Relaxed structures from a DFT study of Cr on Ga's site at the threading edge (a-type) dislocation in GaN (P63mc)

They can include metastable forms and reference structures, such as a clean host or a free molecule. Learned potentials proposed many of the starting structures, and made any amorphous part.

The defect in the dipole's cell (CrGa339N340, net moment 3 μB), relaxed in r2SCAN:
680
Lattice="27.1054 0 -0.0001 1.511 27.6512 -0.0001 0 0 10.3674" pbc="T T T"
Ga 26.248 1.754 -0.001
Ga 2.556 1.934 -0.001
Ga 4.122 4.734 0.001
Ga 7.867 4.752 0.001
Ga 19.521 7.013 0
Ga 22.72 7.035 -0.001
Ga 17.972 9.806 0.004
Ga 21.074 9.771 0.004
Ga 24.166 9.849 0.004
Ga 14.91 9.946 0.002
Ga 27.195 10.046 0.002
Ga 11.895 10.133 0.001
Ga 19.518 12.54 0.006
Ga 22.579 12.562 0.007
Ga 16.496 12.694 0.003
Ga 25.587 12.765 0.003
Ga 13.502 12.9 0.002
Ga 1.443 13.059 0
Ga 10.527 13.127 0.001
Ga 4.451 13.268 0
Ga 7.514 13.289 0
Ga 21.036 15.252 0.007
Ga 18.054 15.422 0.005
Ga 24.015 15.466 0.006
Ga 15.081 15.668 0.003
Ga 26.977 15.769 0.002
Ga 12.082 15.867 0.003
Ga 2.893 15.976 0.002
Ga 9.048 16.017 0.003
Ga 5.968 16.058 0.002
Ga 19.65 18.092 0.002
Ga 22.406 18.121 0.023
Ga 16.739 18.419 0.007
Ga 25.321 18.48 0.003
Ga 13.707 18.608 0.004
Ga 1.265 18.686 0.003
Ga 10.627 18.749 0.004
Ga 4.375 18.797 0.002
Ga 7.507 18.817 0.002
Ga 18.873 21.109 0.007
Ga 15.588 21.287 0.001
Ga 12.347 21.447 0
Ga 9.121 21.542 0
Ga 5.892 21.558 -0.001
Ga 17.533 23.894 0.002
Ga 24.535 23.914 0.005
Ga 14.15 24.075 -0.001
Ga 10.812 24.225 -0.001
Ga 7.507 24.283 -0.001
Ga 15.943 26.66 0
Ga 26.137 26.666 0
Ga 2.441 26.841 -0.001
Ga 12.556 26.836 0
N 17.975 9.813 1.948
N 21.077 9.776 1.948
N 24.171 9.856 1.947
N 14.905 9.957 1.949
N 11.877 10.148 1.947
N 27.211 10.055 1.945
N 3.035 10.378 1.925
N 8.943 10.421 1.926
N 5.988 10.652 1.902
N 19.523 12.552 1.941
N 22.573 12.576 1.942
N 16.504 12.708 1.945
N 25.58 12.776 1.943
N 13.509 12.92 1.946
N 1.435 13.069 1.939
N 10.533 13.139 1.94
N 4.437 13.296 1.931
N 7.526 13.317 1.931
N 21.031 15.272 1.927
N 18.052 15.435 1.937
N 24.017 15.47 1.937
N 15.086 15.69 1.946
N 26.97 15.784 1.943
N 12.09 15.884 1.945
N 2.884 15.992 1.941
N 9.058 16.035 1.942
N 5.969 16.072 1.941
N 19.593 18.119 1.914
N 22.446 18.111 1.94
N 16.704 18.444 1.942
N 25.354 18.495 1.94
N 13.693 18.624 1.946
N 1.279 18.697 1.944
N 4.381 18.803 1.946
N 7.511 18.823 1.947
N 10.627 18.759 1.947
N 18.689 21.126 1.945
N 23.481 21.243 1.862
N 26.582 21.347 1.943
N 19.519 1.535 1.963
N 16.19 1.59 1.964
N 22.858 1.578 1.964
N 12.819 1.745 1.964
N 26.252 1.728 1.963
N 2.561 1.909 1.967
N 9.423 1.924 1.967
N 5.996 2.086 1.974
N 17.88 4.28 1.96
N 21.164 4.265 1.96
N 24.474 4.336 1.961
N 14.584 4.372 1.961
N 0.732 4.495 1.964
N 11.242 4.535 1.964
N 4.169 4.707 1.972
N 7.818 4.726 1.973
N 19.523 7.008 1.955
N 22.734 7.029 1.955
N 16.321 7.074 1.955
N 25.956 7.144 1.956
N 13.119 7.214 1.957
N 2.094 7.361 1.953
N 9.892 7.414 1.954
N 5.212 7.797 1.952
N 6.781 7.808 1.953
N 15.53 21.294 1.952
N 12.331 21.445 1.953
N 2.677 21.485 1.951
N 9.12 21.537 1.954
N 5.9 21.551 1.953
N 21.029 23.661 1.975
N 17.526 23.875 1.968
N 24.553 23.918 1.97
N 14.145 24.058 1.961
N 27.953 24.083 1.959
N 4.198 24.223 1.959
N 10.813 24.208 1.96
N 7.509 24.267 1.96
N 19.348 26.468 1.968
N 22.713 26.47 1.968
N 15.944 26.634 1.965
N 26.142 26.642 1.964
N 2.443 26.814 1.963
N 12.557 26.812 1.964
N 5.832 26.966 1.966
N 9.182 26.966 1.966
Ga 20.067 19.916 2.495
Ga 17.848 0.678 2.59
Ga 21.192 0.679 2.59
Ga 14.473 0.825 2.591
Ga 24.587 0.828 2.592
Ga 0.889 1 2.593
Ga 11.086 1.002 2.593
Ga 4.309 1.169 2.59
Ga 7.682 1.171 2.59
Ga 16.215 3.439 2.591
Ga 19.519 3.383 2.591
Ga 22.831 3.425 2.591
Ga 12.88 3.587 2.592
Ga 26.187 3.566 2.592
Ga 2.484 3.75 2.596
Ga 9.499 3.768 2.596
Ga 5.996 3.965 2.597
Ga 17.906 6.123 2.593
Ga 21.135 6.107 2.593
Ga 14.683 6.217 2.592
Ga 24.375 6.176 2.593
Ga 0.53 6.332 2.592
Ga 11.448 6.378 2.591
Ga 3.819 6.531 2.593
Ga 8.175 6.553 2.594
Ga 19.518 8.846 2.597
Ga 16.399 8.915 2.597
Ga 22.65 8.866 2.597
Ga 25.758 8.979 2.598
Ga 13.322 9.059 2.596
Ga 1.701 9.187 2.598
Ga 10.291 9.248 2.597
Ga 4.611 9.554 2.591
Ga 7.378 9.572 2.59
Ga 17.975 11.644 2.598
Ga 21.056 11.603 2.598
Ga 24.132 11.687 2.598
Ga 14.945 11.802 2.596
Ga 27.152 11.897 2.594
Ga 11.946 12 2.594
Ga 3.007 12.199 2.593
Ga 8.973 12.243 2.593
Ga 5.988 12.408 2.592
Ga 19.505 14.366 2.597
Ga 22.573 14.39 2.598
Ga 16.501 14.543 2.594
Ga 25.58 14.606 2.594
Ga 13.526 14.769 2.593
Ga 1.436 14.9 2.593
Ga 10.531 14.972 2.593
Ga 4.445 15.1 2.595
Ga 7.507 15.122 2.594
Ga 21.022 17.061 2.593
Ga 18.069 17.258 2.589
Ga 24 17.283 2.594
Ga 15.139 17.537 2.594
Ga 26.931 17.62 2.593
Ga 12.121 17.722 2.593
Ga 2.858 17.815 2.593
Ga 5.952 17.893 2.593
Ga 9.055 17.858 2.593
Ga 17.04 20.261 2.584
Ga 25.09 20.324 2.571
Ga 13.882 20.454 2.586
Ga 28.222 20.52 2.586
Ga 4.307 20.63 2.589
Ga 10.702 20.589 2.589
Ga 7.507 20.651 2.59
Ga 19.179 22.91 2.592
Ga 22.885 22.952 2.58
Ga 15.773 23.116 2.586
Ga 26.309 23.164 2.581
Ga 2.559 23.313 2.586
Ga 12.44 23.277 2.588
Ga 5.865 23.384 2.589
Ga 9.148 23.371 2.589
Ga 21.029 25.558 2.586
Ga 17.604 25.714 2.589
Ga 24.471 25.744 2.59
Ga 14.21 25.893 2.59
Ga 27.884 25.914 2.589
Ga 4.167 26.062 2.589
Ga 7.507 26.11 2.589
Ga 10.84 26.05 2.59
Cr 22.411 19.907 2.678
N 17.911 6.127 4.546
N 21.128 6.113 4.546
N 14.708 6.216 4.545
N 24.35 6.181 4.545
N 0.449 6.323 4.542
N 11.533 6.364 4.542
N 3.562 6.49 4.522
N 8.437 6.51 4.523
N 19.515 8.841 4.541
N 16.401 8.905 4.54
N 22.644 8.861 4.54
N 13.34 9.042 4.538
N 25.743 8.968 4.538
N 1.663 9.167 4.533
N 10.332 9.224 4.534
N 4.539 9.539 4.503
N 7.453 9.556 4.503
N 17.965 11.627 4.536
N 21.055 11.591 4.537
N 24.141 11.671 4.536
N 14.936 11.782 4.537
N 27.158 11.881 4.535
N 11.942 11.979 4.537
N 3.003 12.194 4.524
N 8.979 12.236 4.525
N 5.989 12.373 4.513
N 19.494 14.34 4.528
N 22.587 14.365 4.53
N 16.49 14.524 4.533
N 25.589 14.595 4.533
N 13.517 14.748 4.538
N 1.443 14.89 4.532
N 10.523 14.96 4.535
N 4.452 15.084 4.529
N 7.5 15.105 4.53
N 21.024 16.997 4.507
N 18.075 17.237 4.517
N 23.986 17.281 4.524
N 15.148 17.519 4.539
N 26.916 17.611 4.535
N 12.122 17.71 4.54
N 2.853 17.807 4.537
N 9.05 17.85 4.538
N 5.948 17.887 4.537
N 20.213 19.842 4.532
N 17.134 20.251 4.543
N 24.935 20.306 4.537
N 13.91 20.452 4.547
N 28.176 20.522 4.544
N 4.293 20.635 4.545
N 10.707 20.591 4.546
N 7.504 20.656 4.545
N 17.845 0.7 4.557
N 21.195 0.701 4.557
N 14.472 0.85 4.555
N 24.585 0.854 4.555
N 0.887 1.029 4.557
N 11.086 1.026 4.557
N 4.313 1.203 4.561
N 7.676 1.202 4.562
N 19.519 3.398 4.552
N 22.829 3.443 4.552
N 16.216 3.455 4.553
N 12.888 3.602 4.553
N 26.178 3.585 4.553
N 2.471 3.765 4.561
N 9.512 3.779 4.561
N 5.996 4.025 4.573
N 21.783 19.836 4.568
N 19.211 22.936 4.564
N 22.853 22.959 4.559
N 15.788 23.129 4.556
N 26.295 23.172 4.551
N 2.553 23.331 4.551
N 12.443 23.293 4.553
N 5.862 23.4 4.55
N 9.147 23.386 4.551
N 21.031 25.583 4.563
N 17.606 25.739 4.557
N 24.465 25.76 4.558
N 14.21 25.918 4.555
N 27.881 25.94 4.554
N 4.17 26.09 4.555
N 7.506 26.132 4.555
N 10.835 26.076 4.556
Ga 4.885 7.715 5.087
Ga 7.111 7.731 5.088
Ga 16.188 1.614 5.182
Ga 19.52 1.556 5.182
Ga 22.86 1.604 5.182
Ga 12.82 1.768 5.182
Ga 26.248 1.754 5.183
Ga 2.556 1.934 5.183
Ga 9.427 1.945 5.183
Ga 5.996 2.119 5.18
Ga 17.88 4.293 5.182
Ga 21.162 4.281 5.182
Ga 14.591 4.386 5.18
Ga 24.466 4.353 5.181
Ga 0.712 4.508 5.178
Ga 11.262 4.545 5.177
Ga 4.122 4.734 5.184
Ga 7.867 4.752 5.185
Ga 19.521 7.012 5.184
Ga 22.72 7.034 5.183
Ga 16.332 7.075 5.182
Ga 25.912 7.145 5.181
Ga 13.165 7.211 5.18
Ga 1.947 7.352 5.18
Ga 10.042 7.402 5.18
Ga 17.972 9.804 5.188
Ga 21.073 9.77 5.188
Ga 24.166 9.848 5.188
Ga 14.909 9.945 5.186
Ga 27.195 10.045 5.186
Ga 11.895 10.133 5.185
Ga 3.013 10.376 5.18
Ga 8.968 10.418 5.18
Ga 5.99 10.576 5.168
Ga 19.516 12.537 5.191
Ga 22.579 12.56 5.191
Ga 16.495 12.693 5.187
Ga 25.588 12.764 5.187
Ga 13.501 12.899 5.185
Ga 1.443 13.059 5.184
Ga 10.527 13.127 5.185
Ga 4.451 13.268 5.183
Ga 7.514 13.289 5.184
Ga 21.032 15.243 5.195
Ga 18.049 15.418 5.187
Ga 24.018 15.46 5.192
Ga 15.08 15.667 5.186
Ga 26.978 15.768 5.186
Ga 12.081 15.866 5.187
Ga 2.893 15.976 5.186
Ga 9.047 16.017 5.187
Ga 5.968 16.058 5.186
Ga 19.633 18.084 5.186
Ga 22.404 18.082 5.202
Ga 16.733 18.419 5.189
Ga 25.32 18.476 5.188
Ga 13.704 18.608 5.188
Ga 1.266 18.685 5.187
Ga 10.626 18.749 5.187
Ga 4.375 18.797 5.186
Ga 7.507 18.817 5.186
Ga 18.842 21.107 5.18
Ga 23.206 21.136 5.186
Ga 15.581 21.286 5.18
Ga 26.499 21.337 5.18
Ga 12.345 21.447 5.183
Ga 2.653 21.49 5.182
Ga 9.121 21.542 5.183
Ga 5.892 21.558 5.183
Ga 21.027 23.703 5.186
Ga 17.531 23.896 5.187
Ga 24.542 23.918 5.182
Ga 14.148 24.076 5.183
Ga 27.945 24.102 5.181
Ga 4.196 24.243 5.182
Ga 10.812 24.226 5.183
Ga 7.507 24.283 5.182
Ga 19.345 26.496 5.181
Ga 22.718 26.498 5.182
Ga 15.943 26.66 5.184
Ga 26.138 26.667 5.185
Ga 2.442 26.842 5.183
Ga 12.556 26.837 5.183
Ga 5.835 26.992 5.182
Ga 9.177 26.99 5.182
N 19.52 1.533 7.147
N 16.191 1.59 7.148
N 22.857 1.576 7.148
N 12.818 1.746 7.148
N 26.251 1.726 7.147
N 17.88 4.279 7.143
N 21.164 4.265 7.143
N 24.473 4.335 7.145
N 14.585 4.372 7.145
N 0.732 4.495 7.147
N 11.242 4.535 7.148
N 19.523 7.008 7.139
N 22.734 7.029 7.139
N 16.321 7.074 7.139
N 25.956 7.144 7.139
N 13.119 7.214 7.14
N 2.093 7.361 7.137
N 9.892 7.414 7.138
N 5.212 7.797 7.136
N 6.78 7.808 7.136
N 17.976 9.814 7.132
N 21.077 9.777 7.132
N 24.171 9.857 7.131
N 14.905 9.956 7.133
N 11.877 10.148 7.13
N 27.211 10.054 7.129
N 3.035 10.378 7.109
N 8.942 10.421 7.109
N 5.988 10.652 7.085
N 19.525 12.556 7.125
N 22.573 12.578 7.125
N 16.502 12.705 7.128
N 25.581 12.775 7.126
N 13.509 12.919 7.13
N 1.435 13.069 7.123
N 10.533 13.139 7.124
N 4.437 13.296 7.115
N 7.526 13.317 7.115
N 21.035 15.287 7.114
N 18.047 15.428 7.12
N 24.021 15.47 7.124
N 15.084 15.687 7.13
N 26.972 15.783 7.127
N 12.088 15.883 7.129
N 2.884 15.992 7.125
N 9.058 16.034 7.126
N 5.969 16.071 7.125
N 19.574 18.104 7.099
N 22.485 18.115 7.107
N 16.695 18.443 7.127
N 25.358 18.496 7.124
N 13.687 18.624 7.13
N 1.282 18.697 7.127
N 4.381 18.803 7.129
N 7.51 18.823 7.131
N 10.624 18.759 7.131
N 18.589 21.156 7.112
N 23.46 21.173 7.108
N 15.496 21.3 7.133
N 26.576 21.343 7.13
N 12.32 21.448 7.136
N 2.676 21.484 7.135
N 9.116 21.537 7.137
N 5.898 21.551 7.137
N 24.555 23.901 7.145
N 14.14 24.062 7.144
N 27.953 24.081 7.142
N 4.197 24.223 7.143
N 10.811 24.21 7.144
N 7.508 24.268 7.144
N 15.941 26.637 7.148
N 26.14 26.637 7.148
N 2.442 26.813 7.147
N 12.556 26.813 7.147
N 5.831 26.966 7.149
N 9.181 26.966 7.15
N 2.561 1.909 7.15
N 9.422 1.924 7.151
N 5.995 2.086 7.157
N 4.168 4.707 7.156
N 7.818 4.726 7.157
N 21.027 23.644 7.16
N 17.515 23.886 7.152
N 19.349 26.464 7.152
N 22.713 26.464 7.152
Ga 19.912 19.932 7.673
Ga 22.139 19.942 7.671
Ga 17.849 0.676 7.773
Ga 21.192 0.675 7.774
Ga 14.472 0.827 7.775
Ga 24.585 0.824 7.775
Ga 0.888 0.999 7.777
Ga 11.085 1.003 7.777
Ga 4.309 1.17 7.774
Ga 7.681 1.171 7.774
Ga 16.216 3.439 7.775
Ga 19.519 3.382 7.775
Ga 22.831 3.423 7.775
Ga 12.88 3.588 7.776
Ga 26.186 3.565 7.776
Ga 2.484 3.75 7.78
Ga 9.499 3.768 7.78
Ga 5.996 3.965 7.781
Ga 17.907 6.123 7.777
Ga 21.135 6.107 7.777
Ga 14.684 6.217 7.776
Ga 24.374 6.176 7.776
Ga 0.53 6.331 7.775
Ga 11.448 6.378 7.775
Ga 3.819 6.531 7.776
Ga 8.174 6.553 7.777
Ga 19.518 8.847 7.78
Ga 16.399 8.916 7.781
Ga 22.65 8.867 7.781
Ga 25.758 8.979 7.781
Ga 13.322 9.058 7.78
Ga 1.701 9.187 7.781
Ga 10.291 9.248 7.781
Ga 4.611 9.554 7.774
Ga 7.378 9.571 7.774
Ga 17.977 11.646 7.781
Ga 21.057 11.605 7.782
Ga 24.132 11.688 7.781
Ga 14.944 11.8 7.78
Ga 27.152 11.896 7.778
Ga 11.946 12 7.777
Ga 3.007 12.199 7.777
Ga 8.973 12.242 7.776
Ga 5.988 12.408 7.776
Ga 19.508 14.372 7.781
Ga 22.574 14.393 7.782
Ga 16.498 14.538 7.779
Ga 25.582 14.605 7.779
Ga 13.524 14.768 7.777
Ga 1.437 14.9 7.777
Ga 10.53 14.971 7.777
Ga 4.446 15.1 7.778
Ga 7.507 15.122 7.778
Ga 21.033 17.082 7.773
Ga 18.056 17.246 7.775
Ga 24.012 17.286 7.785
Ga 15.132 17.534 7.777
Ga 26.934 17.62 7.776
Ga 12.117 17.721 7.777
Ga 2.859 17.815 7.777
Ga 5.951 17.893 7.777
Ga 9.053 17.858 7.777
Ga 16.988 20.265 7.776
Ga 25.079 20.312 7.769
Ga 13.864 20.455 7.772
Ga 28.219 20.52 7.77
Ga 4.306 20.63 7.773
Ga 10.695 20.589 7.773
Ga 7.505 20.651 7.774
Ga 19.16 22.912 7.774
Ga 22.899 22.937 7.765
Ga 15.766 23.119 7.768
Ga 26.312 23.158 7.767
Ga 2.56 23.312 7.77
Ga 12.437 23.279 7.771
Ga 5.864 23.384 7.772
Ga 9.146 23.372 7.773
Ga 21.03 25.549 7.769
Ga 17.6 25.719 7.774
Ga 24.47 25.732 7.773
Ga 14.208 25.895 7.774
Ga 27.884 25.912 7.774
Ga 4.167 26.062 7.773
Ga 7.507 26.11 7.773
Ga 10.839 26.051 7.774
N 17.845 0.701 9.741
N 21.195 0.702 9.74
N 14.472 0.85 9.739
N 24.585 0.853 9.739
N 0.887 1.029 9.74
N 11.086 1.026 9.741
N 4.313 1.203 9.745
N 7.676 1.202 9.745
N 19.519 3.398 9.736
N 22.829 3.444 9.736
N 16.216 3.455 9.736
N 12.888 3.602 9.737
N 26.178 3.585 9.737
N 2.471 3.765 9.744
N 9.512 3.779 9.745
N 17.911 6.127 9.73
N 21.128 6.114 9.73
N 14.708 6.217 9.729
N 24.35 6.181 9.729
N 0.449 6.323 9.725
N 11.533 6.364 9.726
N 3.562 6.49 9.706
N 8.437 6.51 9.706
N 19.515 8.841 9.725
N 16.401 8.905 9.724
N 22.644 8.861 9.724
N 13.34 9.043 9.722
N 25.742 8.968 9.721
N 1.663 9.167 9.717
N 10.333 9.224 9.718
N 4.539 9.539 9.686
N 7.453 9.556 9.687
N 17.966 11.629 9.72
N 21.056 11.592 9.72
N 24.14 11.672 9.719
N 14.937 11.783 9.722
N 27.157 11.882 9.719
N 11.942 11.979 9.721
N 3.003 12.194 9.708
N 8.979 12.236 9.709
N 5.989 12.373 9.697
N 19.498 14.345 9.711
N 22.587 14.366 9.713
N 16.493 14.527 9.718
N 25.588 14.597 9.717
N 13.518 14.749 9.722
N 1.442 14.89 9.716
N 10.524 14.96 9.718
N 4.452 15.084 9.713
N 7.5 15.105 9.713
N 21.04 17.01 9.688
N 18.086 17.243 9.704
N 23.98 17.29 9.715
N 15.153 17.52 9.723
N 26.916 17.611 9.719
N 12.123 17.71 9.724
N 2.853 17.808 9.721
N 9.051 17.85 9.722
N 5.948 17.887 9.721
N 20.249 19.852 9.72
N 21.814 19.861 9.709
N 17.147 20.253 9.735
N 24.927 20.304 9.722
N 13.914 20.452 9.733
N 28.173 20.522 9.729
N 4.292 20.635 9.729
N 10.708 20.591 9.731
N 7.504 20.656 9.729
N 19.212 22.938 9.746
N 22.847 22.971 9.728
N 15.788 23.129 9.739
N 26.291 23.173 9.736
N 2.552 23.331 9.734
N 12.443 23.292 9.736
N 5.862 23.4 9.734
N 9.147 23.386 9.735
N 21.029 25.587 9.745
N 17.606 25.739 9.742
N 24.465 25.757 9.74
N 14.21 25.917 9.739
N 27.881 25.94 9.738
N 4.169 26.09 9.739
N 7.506 26.132 9.738
N 10.835 26.075 9.74
N 5.996 4.025 9.757
Ga 4.885 7.715 10.27
Ga 7.111 7.731 10.271
Ga 23.183 21.142 10.347
Ga 16.188 1.614 10.365
Ga 19.52 1.556 10.365
Ga 22.86 1.605 10.366
Ga 12.82 1.768 10.366
Ga 9.428 1.945 10.366
Ga 5.996 2.119 10.364
Ga 17.88 4.293 10.365
Ga 21.162 4.281 10.365
Ga 14.591 4.386 10.364
Ga 24.466 4.354 10.364
Ga 0.712 4.508 10.362
Ga 11.262 4.545 10.361
Ga 16.332 7.075 10.366
Ga 25.912 7.145 10.364
Ga 13.166 7.211 10.363
Ga 1.946 7.352 10.364
Ga 10.042 7.402 10.364
Ga 3.013 10.376 10.364
Ga 8.969 10.418 10.364
Ga 5.99 10.576 10.352
Ga 26.489 21.335 10.359
Ga 2.65 21.489 10.365
Ga 21.03 23.709 10.364
Ga 27.943 24.101 10.365
Ga 4.195 24.242 10.366
Ga 19.345 26.497 10.364
Ga 22.718 26.499 10.364
Ga 5.835 26.992 10.366
Ga 9.177 26.99 10.366
